Relaxed structures from a DFT study of the gas-phase protolysis MoO2Cl2 + HCOOH → MoO2(HCOO)Cl + HCl

They can include metastable forms and fragments. Learned potentials proposed many of the starting structures.

A free molecule (1 C, 1 Cl, 1 H, 1 Mo and 4 O atoms, singlet), relaxed in ωB97X-D3(BJ):
8
pbc="F F F"
Mo -0.599 -0.737 -0.182
Cl -2.624 -0.011 -0.879
O -0.065 -1.732 -1.394
O -0.917 -1.671 1.149
O -0.078 1.368 -0.059
C 1.087 1.076 0.338
H 1.832 1.857 0.567
O 1.364 -0.15 0.461

The reactants' complex (1 C, 2 Cl, 2 H, 1 Mo and 4 O atoms, singlet), relaxed in ωB97X-D3(BJ):
10
pbc="F F F"
Mo -0.941 -0.754 -0.747
Cl -2.598 -0.586 0.806
Cl -2.295 -1.433 -2.412
O -0.211 0.619 -1.403
O 0.164 -1.985 -0.657
O 0.211 -0.068 1.174
C 1.161 0.699 1.261
H 1.675 0.855 2.225
O 1.679 1.404 0.29
H 1.155 1.248 -0.537
